Relaxed structures: amorphous SiO2/HfO2 with an oxide layer of 50% Nb and 50% Te

Each slab has the added oxide between SiO2 below and HfO2 above. Learned potentials melted, quenched and relaxed it. DFT then relaxed only its middle, for up to 12 steps.

A slab (Hf24Nb4O114Si24Te4), relaxed in r2SCAN:
170
Lattice="10.5 0 0 0 10.5 0 0 0 30" pbc="T T F"
O 6.755 5.609 5.349
O 3.919 6.022 5.339
O 9.316 6.219 5.356
O 10.026 8.776 5.355
O 8.464 3.611 5.524
O 1.366 6.71 5.522
O 8.96 0.891 5.738
Si 8.218 5.173 5.923
Si 10.4 7.28 5.923
O 2.693 2.35 6.036
Si 5.292 5.45 6.023
O 5.055 3.831 6.09
O 0.951 0.298 6.203
Si 9.948 10.167 6.206
Si 8.991 2.382 6.442
Si 2.692 6.386 6.373
O 4.995 1.237 6.731
Si 4.161 2.634 6.708
O 0.071 2.704 6.715
Si 1.38 1.749 6.801
O 3.12 7.67 7.268
O 5.299 9.043 7.342
O 5.401 6.365 7.389
O 2.547 5.173 7.467
O 8.339 5.241 7.542
O 10.437 7.407 7.554
O 9.418 9.768 7.704
O 8.08 2.36 7.796
Si 5.199 0.071 7.857
Si 4.609 7.704 7.925
O 3.86 3.095 8.23
O 1.715 1.569 8.365
O 6.625 0.3 8.564
Si 9.597 8.398 8.554
O 3.906 0.121 8.835
Si 3.162 4.442 8.794
O 8.208 7.57 8.823
Si 8.342 5.941 8.982
Si 7.556 1.493 9.093
Si 2.535 0.688 9.404
O 4.17 5.491 9.444
O 4.557 7.856 9.582
O 1.695 9.872 9.604
O 9.729 5.683 9.843
O 7.142 5.354 9.91
O 6.563 2.408 10.022
O 2.126 4.222 10.026
O 10.214 8.521 10.018
O 8.649 0.815 10.111
O 2.074 7.351 10.14
Si 3.582 6.756 10.302
Si 1.229 8.684 10.541
O 2.681 1.527 10.751
Si 7.189 5.158 11.524
Si 9.869 5.679 11.476
Si 6.253 2.358 11.617
Si 2.283 4.748 11.58
Si 8.473 0.279 11.668
O 3.385 5.973 11.736
O 7.852 9.246 11.742
O 6.245 3.946 12.049
O 8.686 4.672 11.958
O 0.807 5.229 12.023
O 9.483 7.122 12.146
O 1.355 9.09 12.081
O 4.819 1.815 12.16
Si 3.206 1.979 12.191
O 6.922 6.649 12.172
O 7.325 1.311 12.261
O 9.849 0.312 12.505
O 2.784 3.514 12.485
Si 8.045 7.821 12.501
O 2.458 1.053 13.293
Nb 1.008 10.345 13.557
O 8.011 8.12 14.108
O 1.764 9.116 14.659
O 7.683 2.46 14.779
O 8.866 5.452 14.934
O 0.073 0.606 15.115
Te 6.66 4.337 15.12
Te 6.307 1.339 15.34
O 5.194 2.898 15.298
Nb 8.879 7.126 15.531
O 5.408 5.897 15.632
O 0.124 7.595 15.776
O 3.761 7.96 15.781
Nb 1.968 8.072 16.422
Te 5.51 7.562 16.515
Te 0.578 4.041 16.717
O 9.811 2.639 16.896
O 7.036 4.125 16.902
Nb 10.201 0.559 16.981
O 2.033 2.919 16.982
O 1.881 6.283 17.005
O 7.776 6.905 17.011
O 6.785 1.296 17.133
O 1.282 9.811 17.131
O 8.903 9.774 17.058
O 5.434 6.801 18.294
O 2.959 8.204 18.268
O 5.582 9.434 18.449
Hf 7.68 2.92 18.476
O 8.856 1.181 18.575
O 0.807 4.463 18.623
O 8.832 4.705 18.581
O 0.803 1.103 18.722
O 3.33 1.019 18.827
O 3.282 4.644 18.91
Hf 7.418 10.134 18.898
Hf 7.462 6.145 18.999
O 0.595 8.018 19.049
Hf 2.399 2.809 19.09
Hf 2.119 6.412 19.085
Hf 2.06 9.856 19.141
O 7.951 8.154 19.243
O 6.402 4.278 19.437
O 6.513 1.535 19.594
Hf 5.032 8.19 20.071
Hf 4.78 0.882 20.283
Hf 10.021 1.209 20.334
Hf 10.029 4.605 20.298
Hf 4.721 4.834 20.314
O 8.879 2.911 20.421
O 3.656 6.65 20.389
Hf 9.685 8.183 20.407
O 4.048 2.832 20.485
O 3.622 9.623 20.478
O 8.862 10.06 20.491
O 8.891 6.27 20.557
O 1.069 2.849 20.702
O 6.188 6.461 20.727
O 1.017 6.069 20.754
O 6.229 9.792 20.8
O 0.905 9.971 20.788
O 5.089 1.097 22.411
O 10.339 1.102 22.408
O 5.093 4.598 22.411
O 10.342 4.603 22.41
O 5.095 8.103 22.414
O 10.346 8.095 22.411
O 2.364 1.097 22.604
O 7.613 1.098 22.608
O 2.367 4.598 22.606
O 7.617 4.599 22.605
O 2.372 8.097 22.605
O 7.62 8.096 22.607
Hf 1.25 2.848 22.892
Hf 6.499 2.848 22.895
Hf 1.252 6.348 22.895
Hf 6.503 6.347 22.895
Hf 1.252 9.845 22.891
Hf 6.5 9.846 22.896
Hf 3.835 1.096 23.993
Hf 9.084 1.098 23.993
Hf 3.835 4.595 23.995
Hf 9.087 4.598 23.994
Hf 3.838 8.096 23.996
Hf 9.089 8.096 23.995
O 2.686 2.845 24.421
O 5.126 2.847 24.363
O 7.936 2.849 24.422
O 10.377 2.85 24.361
O 2.688 6.347 24.425
O 5.13 6.345 24.364
O 7.94 6.347 24.424
O 10.38 6.347 24.367
O 2.688 9.845 24.42
O 5.13 9.848 24.369
O 7.938 9.846 24.421
O 10.379 9.849 24.359

A slab (Hf24Nb4O114Si24Te4), relaxed in r2SCAN:
170
Lattice="10.5 0 0 0 10.5 0 0 0 30" pbc="T T F"
O 9.346 1.275 5.338
O 10.116 6.56 5.323
O 10.09 9.16 5.254
O 9.196 4.045 5.469
O 2.081 8.043 5.563
Si 0.441 7.893 5.835
O 7.469 5.895 6.004
Si 9.2 10.285 6.029
Si 9.087 5.543 6.115
O 7.614 9.796 6.126
O 4.703 9.292 6.153
O 5.853 1.203 6.32
Si 9.341 2.633 6.258
O 4.55 5.86 6.31
Si 3.198 8.731 6.635
Si 6.062 10.117 6.665
O 5.995 3.833 6.781
Si 6.083 5.442 6.777
O 8.076 2.392 7.238
O 0.166 2.857 7.161
O 2.293 9.936 7.229
Si 6.465 2.39 7.263
O 10.027 10.475 7.435
Si 3.392 6.002 7.511
O 0.282 7.858 7.476
O 1.754 5.787 7.578
O 9.614 5.577 7.691
O 3.493 7.612 7.788
Si 1.002 10.329 8.129
O 6.267 6.156 8.22
Si 0.398 6.431 8.287
O 6.15 9.936 8.282
O 3.85 4.76 8.481
O 1.461 1.271 8.71
Si 0.568 2.601 8.703
O 6.029 2.026 8.781
O 1.475 3.781 9.331
Si 6.331 0.578 9.453
O 0.936 9.416 9.492
O 9.78 2.365 9.685
Si 3.025 4.082 9.747
Si 6.131 6.255 9.796
O 0.402 6.456 9.882
O 7.85 0.576 10.019
O 4.73 6.973 10.083
O 3.649 2.664 10.213
O 6.273 4.724 10.347
O 8.938 4.967 10.636
O 7.218 7.121 10.618
O 5.278 0.528 10.661
Si 8.735 1.725 10.732
O 2.797 0.134 10.855
O 3.022 5.228 10.91
Si 1.8 9.365 10.861
O 2.533 7.916 10.988
Si 3.899 1.288 11.05
Si 10.181 5.83 11.203
Si 3.601 6.729 11.186
Si 7.553 4.427 11.297
O 7.738 2.825 11.427
O 9.522 1.101 12.028
O 9.648 7.077 12.135
O 0.557 4.893 12.153
O 0.89 9.559 12.192
Nb 7.801 7.327 12.457
O 7.387 9.102 12.477
O 3.959 1.732 12.601
O 4.441 6.779 12.61
O 7.317 5.246 12.684
O 1.808 3.081 13.47
Si 1.183 4.583 13.634
O 2.482 8.223 13.685
O 2.428 5.615 13.794
Te 9.116 1.264 13.889
Si 3.018 2.086 13.865
O 7.347 0.768 13.961
Nb 1.306 9.604 14.063
O 2.227 0.682 14.265
O 7.397 7.473 14.34
O 4.987 8.975 14.338
O 9.865 10.105 14.341
Te 3.714 6.89 14.373
Nb 6.722 9.293 14.451
Te 6.487 3.932 14.734
O 0.096 4.639 14.788
O 3.944 2.632 15.033
O 5.148 5.198 15.029
O 8.023 4.783 15.33
O 1.327 8.85 15.874
O 7.028 9.764 16.206
O 2.809 5.196 16.481
O 6.137 3.357 16.567
Nb 9.529 4.741 16.573
Hf 4.082 3.7 16.746
O 10.198 3.184 17.134
O 0.299 6.092 17.052
O 0.11 0.365 17.187
O 7.898 1.64 17.537
Si 1.816 5.834 17.555
Te 0.561 9.116 17.584
O 2.936 2.457 17.661
O 2.348 7.289 17.982
O 8.362 4.972 18.103
Hf 7.161 10.221 18.159
O 8.046 8.476 18.406
Hf 9.69 1.664 18.594
Hf 6.911 3.117 18.646
O 2.069 9.66 18.682
O 4.838 3.956 18.769
O 5.193 9.584 18.795
O 1.788 4.862 18.884
O 5.138 6.723 18.929
Hf 3.787 8.085 19.18
O 8.853 0.069 19.387
O 6.209 1.42 19.425
Hf 2.663 2.895 19.527
O 8.69 3.058 19.633
O 0.968 1.734 19.763
O 10.194 6.794 20.113
Hf 8.725 5.171 20.292
Hf 8.638 8.471 20.268
O 3.474 1.34 20.437
Hf 5.019 5.38 20.351
Hf 1.714 0.01 20.539
Hf 5.203 0.153 20.54
O 7.601 6.774 20.541
O 6.756 4.269 20.638
O 3.24 6.757 20.619
Hf 1.38 5.88 20.651
O 0.12 9.339 20.946
O 3.493 9.359 20.914
O 3.368 4.193 20.967
O 0.068 4.367 21.005
O 6.886 9.454 20.965
O 1.703 0.139 22.613
O 5.214 0.134 22.618
O 8.714 0.138 22.615
O 1.698 5.387 22.611
O 5.214 5.383 22.613
O 8.702 5.389 22.614
O 1.703 2.863 22.804
O 5.206 2.857 22.802
O 8.704 2.862 22.806
O 1.709 8.113 22.8
O 5.211 8.11 22.805
O 8.71 8.112 22.811
Hf 3.455 3.977 23.092
Hf 6.955 3.981 23.096
Hf 10.453 3.981 23.095
Hf 3.46 9.229 23.097
Hf 6.962 9.229 23.1
Hf 10.459 9.233 23.098
Hf 1.704 1.396 24.196
Hf 5.207 1.396 24.197
Hf 8.706 1.396 24.197
Hf 1.706 6.647 24.191
Hf 5.208 6.643 24.194
Hf 8.708 6.643 24.198
O 3.457 0.104 24.564
O 6.963 0.105 24.569
O 10.459 0.105 24.571
O 3.455 2.545 24.622
O 6.952 2.547 24.626
O 10.454 2.547 24.624
O 3.456 5.354 24.556
O 6.957 5.354 24.57
O 10.453 5.355 24.566
O 3.457 7.794 24.622
O 6.957 7.795 24.628
O 10.462 7.796 24.624

A slab (Hf24Nb4O114Si24Te4), relaxed in r2SCAN:
170
Lattice="10.5 0 0 0 10.5 0 0 0 30" pbc="T T F"
O 8.869 8.301 5.34
O 10.175 5.834 5.461
O 0.759 0.532 5.598
O 0.396 3.266 5.643
O 6.502 7.397 5.587
O 6.655 10.052 5.59
O 6.299 2.237 5.726
O 8.28 4 5.742
O 0.887 8.255 5.902
Si 10.03 7.358 6.028
Si 7.415 8.677 5.984
Si 9.808 4.388 6.136
O 5.803 4.938 6.139
Si 6.811 3.659 6.333
Si 0.844 1.93 6.448
Si 6.358 0.833 6.571
Si 0.954 9.727 6.583
Si 6.037 6.415 6.782
O 2.39 1.992 7.011
O 4.859 0.7 7.287
O 2.43 9.941 7.251
O 4.779 7.23 7.424
O 7.738 0.859 7.47
O 10.222 1.77 7.648
O 9.678 7.114 7.591
O 7.6 8.695 7.627
O 10.159 9.803 7.605
Si 3.263 0.778 7.722
O 9.866 4.404 7.75
O 6.827 3.411 7.93
O 7.197 6.24 7.941
Si 9.21 0.554 8.117
Si 8.287 7.394 8.359
O 2.878 5.903 8.492
O 4.265 3.652 8.748
Si 3.914 7.117 8.767
Si 5.823 3.424 9.197
O 1.589 3.86 9.154
Si 10.481 4.039 9.177
O 3.194 1.061 9.299
Si 3.026 4.523 9.32
O 2.998 8.321 9.358
O 8.968 0.286 9.687
O 8.496 7.575 9.932
O 6.027 2.012 9.96
O 10.075 2.709 10.023
O 4.943 6.834 10.001
O 9.926 5.205 10.158
O 6.119 4.575 10.281
O 0.57 7.989 10.416
Si 2.077 8.506 10.685
O 3.513 4.844 10.847
Si 2.874 0.914 10.872
Si 5.01 5.54 10.985
O 2.011 10.074 11.018
Si 9.611 7.827 11.097
Si 8.741 0.18 11.28
O 1.822 2.032 11.444
Si 5.879 1.438 11.462
Si 0.243 2.427 11.484
O 4.338 0.912 11.621
O 7.161 0.431 11.662
Si 9.577 5.033 11.743
O 9.152 9.21 11.816
O 9.722 1.266 12.042
O 2.672 7.819 12.026
O 8.107 4.471 12.13
O 9.643 6.604 12.192
O 0.1 3.852 12.301
O 5.386 5.829 12.496
O 6.075 2.592 12.619
Te 7.662 3.159 13.518
Si 2.523 8.222 13.607
O 2.663 9.854 13.808
O 6.403 7.864 14.04
O 1.029 7.901 14.123
Nb 5.287 6.294 14.367
O 3.743 7.497 14.384
O 6.813 4.433 14.544
O 3.883 5.001 14.837
Te 7.079 9.393 14.941
O 5.113 10.382 14.878
O 8.9 8.553 15.214
Te 3.377 0.191 15.373
O 7.456 1.664 15.381
O 9.062 5.897 15.468
Nb 10.294 7.295 15.49
O 1.137 5.699 15.551
O 6.029 6.227 16.101
Te 2.812 5.53 16.319
Hf 7.597 5.061 16.527
O 2.873 9.345 16.576
O 6.567 9.051 16.681
O 2.686 3.788 16.936
O 9.11 3.404 16.963
Nb 8.026 1.785 17.09
O 6.446 3.488 17.234
O 0.187 7.903 17.209
O 9.309 0.432 17.374
O 7.036 0.674 18.444
O 8.053 5.524 18.442
O 4.553 7.878 18.519
Hf 9.779 9.23 18.506
O 4.429 10.43 18.572
O 0.944 2.526 18.652
O 4.502 5.047 18.726
O 0.957 5.082 18.675
Hf 6.156 9.142 18.721
Hf 2.91 9.151 18.661
O 1.1 10.12 18.721
O 4.43 2.588 18.76
O 8.007 8.334 18.771
Hf 2.645 3.686 18.991
Hf 9.827 3.76 18.967
O 7.907 2.923 19.086
Nb 5.974 3.68 19.105
O 2.546 7.502 19.882
O 9.988 7.614 19.985
Hf 0.931 1.101 20.14
Hf 4.486 6.502 20.085
Hf 8.065 6.673 20.097
Hf 4.421 1.107 20.212
Hf 0.968 6.321 20.226
Hf 7.891 1.246 20.263
O 6.229 7.554 20.297
O 2.657 2.212 20.45
O 9.538 10.296 20.387
O 9.767 2.297 20.454
O 6.265 5.025 20.545
O 6.085 2.357 20.58
O 2.715 5.006 20.637
O 9.651 5.078 20.603
O 2.811 10.176 20.592
O 6.208 10.253 20.611
O 0.942 0.893 22.266
O 4.446 0.889 22.265
O 7.95 0.892 22.27
O 0.946 6.144 22.278
O 4.448 6.139 22.275
O 7.953 6.141 22.274
O 0.949 3.617 22.474
O 4.446 3.613 22.464
O 7.951 3.615 22.469
O 0.95 8.864 22.466
O 4.451 8.862 22.46
O 7.954 8.864 22.464
Hf 2.7 9.979 22.746
Hf 6.202 9.98 22.749
Hf 2.699 4.731 22.762
Hf 6.198 4.73 22.755
Hf 9.7 4.733 22.762
Hf 9.701 9.983 22.752
Hf 0.947 2.141 23.856
Hf 4.446 2.141 23.851
Hf 7.948 2.144 23.856
Hf 0.951 7.397 23.861
Hf 4.452 7.395 23.856
Hf 7.953 7.396 23.857
O 2.696 0.848 24.217
O 6.197 0.848 24.222
O 9.698 0.851 24.227
O 2.7 6.102 24.232
O 6.203 6.1 24.227
O 9.7 6.103 24.236
O 2.7 3.29 24.289
O 6.195 3.29 24.279
O 9.697 3.292 24.288
O 2.703 8.545 24.279
O 6.202 8.542 24.277
O 9.702 8.547 24.284

A slab (Hf24Nb4O114Si24Te4), relaxed in r2SCAN:
170
Lattice="10.5 0 0 0 10.5 0 0 0 30" pbc="T T F"
O 4.819 0.511 5.339
O 2.461 5.691 5.503
O 5.513 8.206 5.491
O 7.657 6.452 5.644
O 1.726 8.403 5.606
O 7.354 10.024 5.607
O 10.147 10.12 5.579
O 2.208 0.648 5.667
O 3.628 3.132 5.693
O 5.112 5.533 5.68
O 10.402 6.494 5.873
Si 5.764 9.775 5.934
Si 3.611 1.467 6.016
Si 3.704 4.766 6.106
Si 6.106 6.777 6.083
Si 1.471 6.856 6.14
Si 1.202 9.896 6.086
Si 8.765 9.824 6.424
Si 8.962 6.721 6.615
O 8.879 8.307 7.02
O 5.441 9.821 7.541
O 8.666 0.412 7.613
O 3.866 1.414 7.616
O 3.632 4.993 7.726
O 1.766 6.825 7.75
O 6.324 6.992 7.688
O 1.096 9.805 7.69
O 8.414 3.063 7.761
O 8.94 5.704 7.894
Si 5.03 0.634 8.433
Si 7.987 1.631 8.41
O 6.371 1.542 8.483
Si 3.048 6.274 8.571
Si 8.961 4.293 8.691
O 4.09 7.516 8.769
O 0.04 3.918 9.052
Si 5.656 7.258 9.109
O 0.798 1.519 9.239
Si 1.016 10.417 9.227
O 2.831 3.103 9.556
Si 1.179 3.004 9.745
O 4.771 0.162 9.906
O 6.418 8.436 9.887
O 8.475 1.558 9.952
O 7.956 4.397 9.965
O 2.402 5.756 10.008
O 5.775 5.931 10.003
O 10.259 9.771 10.025
O 2.3 10.172 10.212
O 5.463 3.443 10.43
Si 6.519 4.678 10.675
Si 3.92 3.121 10.818
Si 3.613 0.193 11.004
O 8.765 7.915 11.076
Si 7.277 8.546 11.243
O 1.078 3.639 11.251
Si 10.092 8.816 11.325
Si 8.05 1.136 11.428
Si 2.095 4.917 11.408
O 0.931 7.955 11.384
O 7.499 10.119 11.53
O 3.598 1.71 11.553
O 3.518 4.29 11.859
O 3.53 7.359 12.028
O 6.841 2.019 12.142
O 6.872 5.081 12.223
O 4.121 9.837 12.253
Si 1.962 7.355 12.445
O 6.495 7.734 12.426
O 9.191 1.609 12.507
O 1.491 5.82 12.604
O 9.956 9.566 12.76
Si 6.902 6.351 13.281
Te 4.091 8.508 13.591
Te 7.754 2.418 13.79
O 2.142 8.292 13.809
O 8.288 6.694 13.981
O 5.744 6.021 14.383
O 5.998 2.108 14.549
Te 9.995 10.369 14.516
O 8.264 0.757 14.732
O 4.006 10.099 14.781
O 9.308 8.892 15.305
Nb 4.788 1.073 15.587
O 9.027 4.973 15.656
O 3.294 4.826 15.774
Nb 8.927 6.979 15.9
O 3.308 2.054 16.052
Nb 4.963 5.516 16.102
Te 9.229 3.624 16.923
O 5.862 4.146 16.927
O 7.522 7.171 16.914
O 5.696 0.489 16.993
O 10.408 7.071 17.044
O 0.237 0.571 17.128
O 0.626 3.834 17.064
O 4.824 7.059 17.086
Hf 2.708 3.487 17.277
O 3.723 4.804 18.42
O 9.029 4.781 18.406
O 4.31 2.204 18.666
O 1.771 2.439 18.843
Hf 5.712 7.656 18.839
O 1.677 9.244 18.779
O 9.696 9.245 18.793
O 4.44 9.309 18.806
Nb 0.281 0.36 18.89
O 6.903 2.209 18.903
O 9.723 2.226 18.885
Hf 0.463 7.575 18.931
O 6.961 9.287 18.855
O 1.316 5.67 19.041
Hf 5.644 0.465 19.12
Hf 5.595 3.841 19.102
O 6.458 5.714 19.073
Hf 0.335 3.912 19.414
O 4.168 7.246 20.145
O 9.381 7.185 20.133
Hf 2.982 5.626 20.312
Hf 3.039 9.206 20.291
Hf 8.294 9.164 20.338
Hf 3.092 2.166 20.402
Hf 8.273 2.173 20.403
Hf 8.046 5.644 20.364
O 9.425 0.434 20.491
O 4.225 0.485 20.624
O 1.664 0.483 20.659
O 4.232 3.939 20.67
O 6.928 0.437 20.816
O 6.888 3.885 20.814
O 9.401 4.001 20.788
O 1.694 7.519 20.769
O 6.936 7.507 20.802
O 1.692 3.901 20.893
O 2.808 2.19 22.465
O 8.061 2.191 22.483
O 2.804 5.689 22.464
O 8.056 5.694 22.482
O 2.809 9.204 22.466
O 8.065 9.2 22.483
O 0.278 2.191 22.669
O 5.535 2.193 22.675
O 0.276 5.69 22.666
O 5.53 5.695 22.669
O 0.281 9.192 22.671
O 5.536 9.196 22.674
Hf 1.392 3.941 22.949
Hf 1.39 7.441 22.947
Hf 1.396 0.443 22.951
Hf 6.65 0.444 22.968
Hf 6.646 3.943 22.965
Hf 6.645 7.444 22.966
Hf 4.055 2.192 24.056
Hf 9.312 2.188 24.066
Hf 4.054 5.692 24.053
Hf 9.31 5.689 24.065
Hf 4.058 9.196 24.054
Hf 9.315 9.191 24.066
O 2.764 0.447 24.427
O 8.019 0.443 24.445
O 2.761 3.944 24.422
O 8.014 3.942 24.439
O 2.761 7.445 24.416
O 8.015 7.443 24.439
O 5.205 0.443 24.488
O 10.462 0.44 24.486
O 5.201 3.945 24.483
O 10.457 3.94 24.483
O 5.2 7.443 24.485
O 10.458 7.437 24.481

A slab (Hf24Nb4O114Si24Te4), relaxed in r2SCAN:
170
Lattice="10.5 0 0 0 10.5 0 0 0 30" pbc="T T F"
O 3.032 5.545 5.279
O 1.016 7.548 5.313
O 3.666 2.724 5.355
O 10.329 9.98 5.504
O 8.821 7.913 5.58
O 4.324 0.111 5.74
O 6.169 8.656 5.704
O 1.853 0.997 5.886
O 6.963 6.157 5.943
O 3.54 8.05 5.941
O 9.912 2.078 6
Si 3.625 4.202 6.045
Si 2.386 6.914 5.96
Si 10.304 8.427 5.982
Si 3.38 1.358 6.207
Si 7.364 7.682 6.247
Si 0.332 0.782 6.322
Si 4.714 9.126 6.285
O 7.902 3.769 6.432
O 5.187 4.408 6.412
O 10.488 4.592 6.724
Si 6.7 4.818 6.789
Si 9.413 3.357 6.867
O 2.556 3.998 7.268
O 1.871 6.428 7.444
O 10.494 8.426 7.612
Si 1.29 4.928 7.68
O 3.558 1.579 7.814
O 7.48 7.823 7.847
O 0.295 0.471 7.926
O 4.841 9.188 7.886
O 9.469 2.91 8.428
O 6.757 5.049 8.401
Si 10.331 9.633 8.701
O 4.723 3.605 9.028
Si 4.125 2.088 9.245
O 0.958 4.405 9.152
O 8.785 9.73 9.157
Si 7.768 8.471 9.282
Si 5.066 9.751 9.377
O 5.189 0.869 9.548
Si 10.335 3.362 9.675
Si 6.032 4.334 9.712
O 6.418 9.043 9.956
O 0.79 9.451 9.984
O 0.251 1.881 10.215
O 8.514 7.342 10.182
O 3.808 9.222 10.233
O 6.919 3.205 10.548
O 3.129 2.204 10.553
O 5.544 5.44 10.792
O 0.599 6.53 10.908
O 9.749 4.103 10.978
Si 9.67 7.224 11.292
O 2.417 4.605 11.544
Si 0.765 9.455 11.601
Si 10.423 1.765 11.787
Si 3.68 8.838 11.791
Si 2.669 3.034 11.886
Si 7.38 2.634 12.027
O 9.934 8.643 12.026
O 8.835 1.839 12.113
O 4.39 7.442 12.089
Nb 0.612 5.036 12.197
Si 5.408 6.197 12.232
O 2.111 8.795 12.183
O 0.546 0.381 12.318
O 1.03 2.852 12.37
O 6.28 1.482 12.527
O 9.374 6.201 12.478
O 4.335 10.064 12.635
O 6.838 6.663 12.787
O 7.366 3.795 13.108
O 3.474 2.676 13.215
O 4.783 5.255 13.422
Te 5.778 0.12 13.762
O 1.478 5.657 13.808
O 9.926 4.337 13.937
Hf 8.073 5.514 13.884
O 4.558 0.922 14.924
O 1.437 2.76 14.908
Si 5.207 5.12 14.974
O 8.962 6.969 15.088
Nb 3.314 2.487 15.233
Nb 0.833 4.581 15.302
O 7.441 0.575 15.434
O 6.737 5.33 15.378
O 4.801 3.651 15.532
Te 10.488 7.855 15.57
Te 8.525 2.015 15.722
O 4.376 6.266 15.841
O 0.87 6.401 16.303
O 2.507 4.329 16.398
O 10 4.121 16.628
O 2.998 1.909 17.003
O 7.472 2.867 17.127
O 9.642 1.501 17.186
O 9.77 8.47 17.203
O 5.969 8.144 17.449
Nb 4.579 6.929 17.552
O 3.155 8.117 17.79
Hf 2.771 3.558 18.185
Hf 9.746 3.199 18.342
O 5.66 5.513 18.549
Hf 6.535 3.684 18.615
O 3.22 5.565 18.814
O 4.859 0.018 18.949
O 4.641 2.971 18.964
O 0.974 4.01 19.027
O 8.118 10.085 18.962
O 8.355 4.508 19.06
Hf 9.741 8.757 19.108
O 1.026 9.838 19.085
Hf 6.331 9.041 19.232
O 0.645 7.316 19.637
Hf 2.527 8.449 19.641
O 2.548 1.828 19.753
O 8.069 7.583 19.788
O 4.867 7.718 19.822
O 9.924 1.851 20.023
O 6.944 2.199 19.964
Te 4.426 1.376 20.166
Hf 1.318 5.576 20.494
Hf 4.466 5.816 20.498
Hf 1.039 0.674 20.56
Hf 8.155 0.771 20.598
Hf 8.155 5.79 20.594
O 6.367 4.911 20.982
O 2.772 6.999 20.981
O 9.852 9.909 21.048
O 2.792 9.977 21
O 2.963 4.468 21.094
O 9.931 4.993 21.092
O 6.58 9.958 21.062
O 1.148 0.637 22.705
O 4.655 0.639 22.7
O 8.158 0.633 22.709
O 1.144 5.884 22.706
O 4.654 5.884 22.702
O 8.15 5.883 22.705
O 1.148 3.36 22.894
O 4.651 3.363 22.895
O 8.149 3.356 22.894
O 1.153 8.612 22.897
O 4.656 8.614 22.885
O 8.158 8.609 22.897
Hf 2.899 4.48 23.187
Hf 6.402 4.48 23.189
Hf 9.898 4.479 23.187
Hf 2.905 9.731 23.183
Hf 6.409 9.732 23.183
Hf 9.905 9.732 23.194
Hf 1.151 1.895 24.286
Hf 4.652 1.897 24.284
Hf 8.151 1.895 24.29
Hf 1.149 7.146 24.286
Hf 4.652 7.149 24.279
Hf 8.151 7.144 24.287
O 2.907 0.608 24.651
O 6.403 0.608 24.653
O 9.906 0.607 24.666
O 2.9 3.048 24.714
O 6.4 3.049 24.718
O 9.899 3.047 24.715
O 2.9 5.86 24.651
O 6.403 5.858 24.657
O 9.899 5.855 24.657
O 2.906 8.299 24.708
O 6.4 8.299 24.709
O 9.902 8.297 24.722
